Relaxed structures from a DFT study of SiH3N(CH3)2 adsorbed on Ru/Si-terminated CsCl-type RuSi(110)

They can include metastable forms and reference structures, such as a clean host or a free molecule. Learned potentials proposed many of the starting structures, and made any amorphous part.

A slab (C2H9NRu32Si33), relaxed in rev-vdW-DF2 with the first 32 atoms held:
77
Lattice="10.1525 0 0 -3.3842 9.5719 0 0 0 25" pbc="T T F"
Ru 0.846 1.196 6
Si 3.384 1.196 6
Ru 5.922 1.196 6
Si 8.46 1.196 6
Si 0 3.59 6
Ru 2.538 3.59 6
Si 5.076 3.59 6
Ru 7.614 3.59 6
Ru -0.846 5.982 6
Si 1.692 5.982 6
Ru 4.23 5.982 6
Si 6.768 5.982 6
Si -1.692 8.375 6
Ru 0.846 8.375 6
Si 3.384 8.375 6
Ru 5.922 8.375 6
Si 0 0 8.072
Ru 2.538 0 8.072
Si 5.076 0 8.072
Ru 7.614 0 8.072
Ru -0.846 2.393 8.072
Si 1.692 2.393 8.072
Ru 4.23 2.393 8.072
Si 6.768 2.393 8.072
Si -1.692 4.786 8.072
Ru 0.846 4.786 8.072
Si 3.384 4.786 8.072
Ru 5.922 4.786 8.072
Ru -2.538 7.179 8.072
Si 0 7.179 8.072
Ru 2.538 7.179 8.072
Si 5.076 7.179 8.072
Ru 0.893 1.16 10.146
Ru 5.927 1.2 10.084
Ru 2.535 3.593 10.085
Ru 7.614 3.584 10.084
Ru -0.889 5.995 10.104
Ru 4.226 5.984 10.085
Ru 5.972 8.344 10.145
Ru 0.82 8.412 10.104
Si 3.405 1.222 10.153
Si 8.447 1.206 10.184
Si 0.001 3.594 10.172
Si 5.078 3.588 10.165
Si 1.671 5.997 10.197
Si 6.751 5.954 10.153
Si -1.665 8.357 10.183
Si 3.38 8.373 10.172
Ru -0.852 2.42 12.122
Ru 4.232 2.397 12.108
Ru 0.849 4.776 12.128
Ru 5.92 4.782 12.108
Ru 2.548 7.179 12.128
Ru 4.201 9.568 12.121
Si 10.07 0.058 12.2
Si -1.667 4.805 12.217
Si 1.683 9.541 12.217
Si 1.683 2.406 12.266
Si 6.773 2.389 12.272
Si 3.381 4.788 12.253
Ru -2.521 7.176 12.305
Si 5.06 7.183 12.266
Ru -0.835 9.555 12.305
Si 0.122 7.091 12.691
H 2.676 0.305 13.957
H 7.37 6.949 13.957
Si -1.659 8.352 14.187
N -0.22 7.331 14.735
H -1.342 5.535 14.959
H 1.105 8.984 14.96
H 0.377 5.42 15.421
C -0.515 6.067 15.444
H 1.781 7.4 15.421
C 0.876 8.028 15.445
H -2.364 8.851 15.407
H -0.786 6.28 16.491
H 0.584 8.213 16.492

A slab (C2H9NRu32Si33), relaxed in rev-vdW-DF2 with the first 32 atoms held:
77
Lattice="10.1525 0 0 -3.3842 9.5719 0 0 0 25" pbc="T T F"
Ru 0.846 1.196 6
Si 3.384 1.196 6
Ru 5.922 1.196 6
Si 8.46 1.196 6
Si 0 3.59 6
Ru 2.538 3.59 6
Si 5.076 3.59 6
Ru 7.614 3.59 6
Ru -0.846 5.982 6
Si 1.692 5.982 6
Ru 4.23 5.982 6
Si 6.768 5.982 6
Si -1.692 8.375 6
Ru 0.846 8.375 6
Si 3.384 8.375 6
Ru 5.922 8.375 6
Si 0 0 8.072
Ru 2.538 0 8.072
Si 5.076 0 8.072
Ru 7.614 0 8.072
Ru -0.846 2.393 8.072
Si 1.692 2.393 8.072
Ru 4.23 2.393 8.072
Si 6.768 2.393 8.072
Si -1.692 4.786 8.072
Ru 0.846 4.786 8.072
Si 3.384 4.786 8.072
Ru 5.922 4.786 8.072
Ru -2.538 7.179 8.072
Si 0 7.179 8.072
Ru 2.538 7.179 8.072
Si 5.076 7.179 8.072
Ru 0.845 1.191 10.084
Ru 5.919 1.2 10.086
Ru 2.495 3.602 10.104
Ru 7.61 3.592 10.085
Ru -0.796 5.951 10.146
Ru 4.204 6.019 10.105
Ru 0.892 8.339 10.145
Ru 5.927 8.378 10.084
Si 3.385 1.202 10.172
Si 8.462 1.195 10.165
Si -0.017 3.562 10.153
Si 5.055 3.604 10.197
Si 1.718 5.963 10.183
Si 6.764 5.98 10.172
Si -1.705 8.384 10.184
Si 3.405 8.401 10.154
Ru 2.532 0.029 12.121
Ru 7.618 0.004 12.108
Ru 4.233 2.384 12.129
Ru 9.304 2.39 12.107
Ru 5.933 4.787 12.128
Ru 7.586 7.176 12.122
Si 1.718 2.413 12.217
Si 5.066 7.148 12.217
Si -0.082 7.238 12.2
Si 5.067 0.014 12.266
Si 6.765 2.395 12.253
Ru 0.866 4.782 12.305
Si 8.446 4.791 12.266
Ru 2.546 7.165 12.305
Si -3.379 9.57 12.271
Si 3.508 4.701 12.694
H 0.61 4.556 13.958
H 2.679 7.485 13.955
Si 1.724 5.962 14.188
N 3.165 4.946 14.737
H 2.05 3.146 14.96
H 4.483 6.604 14.965
H 3.767 3.04 15.432
C 2.873 3.682 15.448
H 5.165 5.022 15.426
C 4.258 5.647 15.449
H 1.017 6.462 15.407
H 2.595 3.898 16.494
H 3.964 5.829 16.496

A slab (C2H9NRu32Si33), relaxed in rev-vdW-DF2 with the first 32 atoms held:
77
Lattice="10.1525 0 0 -3.3842 9.5719 0 0 0 25" pbc="T T F"
Ru 0.846 1.196 6
Si 3.384 1.196 6
Ru 5.922 1.196 6
Si 8.46 1.196 6
Si 0 3.59 6
Ru 2.538 3.59 6
Si 5.076 3.59 6
Ru 7.614 3.59 6
Ru -0.846 5.982 6
Si 1.692 5.982 6
Ru 4.23 5.982 6
Si 6.768 5.982 6
Si -1.692 8.375 6
Ru 0.846 8.375 6
Si 3.384 8.375 6
Ru 5.922 8.375 6
Si 0 0 8.072
Ru 2.538 0 8.072
Si 5.076 0 8.072
Ru 7.614 0 8.072
Ru -0.846 2.393 8.072
Si 1.692 2.393 8.072
Ru 4.23 2.393 8.072
Si 6.768 2.393 8.072
Si -1.692 4.786 8.072
Ru 0.846 4.786 8.072
Si 3.384 4.786 8.072
Ru 5.922 4.786 8.072
Ru -2.538 7.179 8.072
Si 0 7.179 8.072
Ru 2.538 7.179 8.072
Si 5.076 7.179 8.072
Ru 0.803 1.209 10.104
Ru 5.918 1.199 10.085
Ru 2.512 3.626 10.105
Ru 7.665 3.558 10.146
Ru -0.8 5.946 10.145
Ru 4.235 5.985 10.085
Ru 0.843 8.379 10.085
Ru 5.921 8.37 10.084
Si 3.363 1.212 10.197
Si 8.444 1.168 10.153
Si 0.027 3.57 10.183
Si 5.072 3.587 10.172
Si 1.713 6.008 10.154
Si 6.755 5.992 10.184
Si -1.691 8.38 10.172
Si 3.386 8.374 10.166
Ru 4.241 2.394 12.128
Ru 5.894 4.782 12.122
Ru -2.544 7.208 12.121
Ru 2.541 7.182 12.108
Ru -0.843 9.563 12.128
Ru 4.227 9.569 12.107
Si 0.026 0.02 12.217
Si 3.374 4.755 12.218
Si 8.379 4.845 12.2
Si 5.074 0.002 12.253
Ru -0.827 2.389 12.305
Si 6.754 2.398 12.267
Ru 0.854 4.771 12.306
Si -0.009 7.193 12.266
Si 5.081 7.176 12.272
Si 1.816 2.308 12.692
H 9.069 2.16 13.957
H 0.979 5.097 13.956
Si 0.032 3.565 14.187
N 1.473 2.548 14.735
H 0.358 0.748 14.957
H 2.794 4.204 14.96
H 2.074 0.64 15.427
C 1.18 1.284 15.445
H 3.473 2.622 15.426
C 2.566 3.248 15.446
H -0.674 4.063 15.406
H 0.904 1.497 16.491
H 2.272 3.434 16.493

A slab (C2H9NRu32Si33), relaxed in rev-vdW-DF2 with the first 32 atoms held:
77
Lattice="10.1525 0 0 -3.3842 9.5719 0 0 0 25" pbc="T T F"
Ru 0.846 1.196 6
Si 3.384 1.196 6
Ru 5.922 1.196 6
Si 8.46 1.196 6
Si 0 3.59 6
Ru 2.538 3.59 6
Si 5.076 3.59 6
Ru 7.614 3.59 6
Ru -0.846 5.982 6
Si 1.692 5.982 6
Ru 4.23 5.982 6
Si 6.768 5.982 6
Si -1.692 8.375 6
Ru 0.846 8.375 6
Si 3.384 8.375 6
Ru 5.922 8.375 6
Si 0 0 8.072
Ru 2.538 0 8.072
Si 5.076 0 8.072
Ru 7.614 0 8.072
Ru -0.846 2.393 8.072
Si 1.692 2.393 8.072
Ru 4.23 2.393 8.072
Si 6.768 2.393 8.072
Si -1.692 4.786 8.072
Ru 0.846 4.786 8.072
Si 3.384 4.786 8.072
Ru 5.922 4.786 8.072
Ru -2.538 7.179 8.072
Si 0 7.179 8.072
Ru 2.538 7.179 8.072
Si 5.076 7.179 8.072
Ru 0.8 1.233 10.145
Ru 5.918 1.194 10.084
Ru 2.488 3.621 10.146
Ru 7.641 3.553 10.105
Ru -0.803 5.97 10.104
Ru 4.234 5.98 10.085
Ru 0.847 8.381 10.084
Ru 5.926 8.372 10.085
Si 3.397 1.187 10.184
Si 8.44 1.171 10.153
Si -0.027 3.609 10.183
Si 5.08 3.592 10.172
Si 1.709 6.011 10.154
Si 6.789 5.968 10.197
Si -1.693 8.371 10.172
Si 3.382 8.377 10.165
Ru 4.258 2.397 12.122
Ru 5.912 4.785 12.128
Ru -2.541 7.189 12.128
Ru 2.541 7.183 12.108
Ru -0.84 9.543 12.122
Ru 4.227 9.568 12.108
Si 1.774 2.335 12.2
Si 6.778 2.424 12.218
Si -0.026 7.159 12.218
Si 5.072 0.003 12.271
Ru 9.298 2.408 12.307
Ru 0.826 4.79 12.306
Si 3.399 4.782 12.266
Si 5.079 7.177 12.253
Si -3.375 9.559 12.266
Si 8.337 4.873 12.691
H 9.17 2.082 13.956
H 1.089 5.014 13.957
Si -0.036 3.613 14.188
N -1.477 4.632 14.735
H 7.357 2.974 14.96
H -0.357 6.429 14.963
H 0.667 3.116 15.41
C 7.581 3.932 15.444
H 6.674 4.556 15.418
C -1.185 5.897 15.446
H -2.077 6.542 15.419
H 7.872 3.749 16.492
H -0.917 5.683 16.493

A slab (C2H9NRu32Si33), relaxed in rev-vdW-DF2 with the first 32 atoms held:
77
Lattice="10.1525 0 0 -3.3842 9.5719 0 0 0 25" pbc="T T F"
Ru 0.846 1.196 6
Si 3.384 1.196 6
Ru 5.922 1.196 6
Si 8.46 1.196 6
Si 0 3.59 6
Ru 2.538 3.59 6
Si 5.076 3.59 6
Ru 7.614 3.59 6
Ru -0.846 5.982 6
Si 1.692 5.982 6
Ru 4.23 5.982 6
Si 6.768 5.982 6
Si -1.692 8.375 6
Ru 0.846 8.375 6
Si 3.384 8.375 6
Ru 5.922 8.375 6
Si 0 0 8.072
Ru 2.538 0 8.072
Si 5.076 0 8.072
Ru 7.614 0 8.072
Ru -0.846 2.393 8.072
Si 1.692 2.393 8.072
Ru 4.23 2.393 8.072
Si 6.768 2.393 8.072
Si -1.692 4.786 8.072
Ru 0.846 4.786 8.072
Si 3.384 4.786 8.072
Ru 5.922 4.786 8.072
Ru -2.538 7.179 8.072
Si 0 7.179 8.072
Ru 2.538 7.179 8.072
Si 5.076 7.179 8.072
Ru 0.889 1.184 10.104
Ru 5.926 1.194 10.085
Ru 2.539 3.595 10.084
Ru 7.618 3.586 10.085
Ru -0.892 6.019 10.145
Ru 4.226 5.98 10.084
Ru 5.949 8.339 10.105
Ru 0.797 8.407 10.145
Si 3.401 1.224 10.154
Si 8.481 1.182 10.197
Si -0.001 3.585 10.172
Si 5.074 3.591 10.165
Si 1.705 5.973 10.184
Si 6.748 5.957 10.154
Si -1.718 8.394 10.183
Si 3.388 8.378 10.172
Ru 7.604 -0.001 12.128
Ru -0.849 2.403 12.128
Ru 4.233 2.397 12.108
Ru 0.852 4.758 12.121
Ru 5.919 4.782 12.108
Ru 2.567 7.183 12.122
Si 1.667 2.373 12.217
Si 0.082 7.121 12.199
Si 5.087 7.209 12.217
Ru 2.521 0.003 12.305
Si 6.771 2.391 12.254
Si -1.683 4.773 12.266
Si 3.38 4.79 12.271
Ru 7.606 7.194 12.305
Si 1.708 9.568 12.266
Si 10.03 0.087 12.689
H 2.778 0.23 13.957
H 7.477 6.875 13.957
Si -1.726 8.399 14.188
N -3.167 9.418 14.732
H 1.338 1.643 14.957
H 5.664 7.763 14.96
C 0.51 1.112 15.441
H -0.382 1.759 15.414
H -1.021 7.901 15.409
C 5.889 8.722 15.441
H 4.983 9.347 15.413
H 0.778 0.899 16.489
H 6.179 8.542 16.49
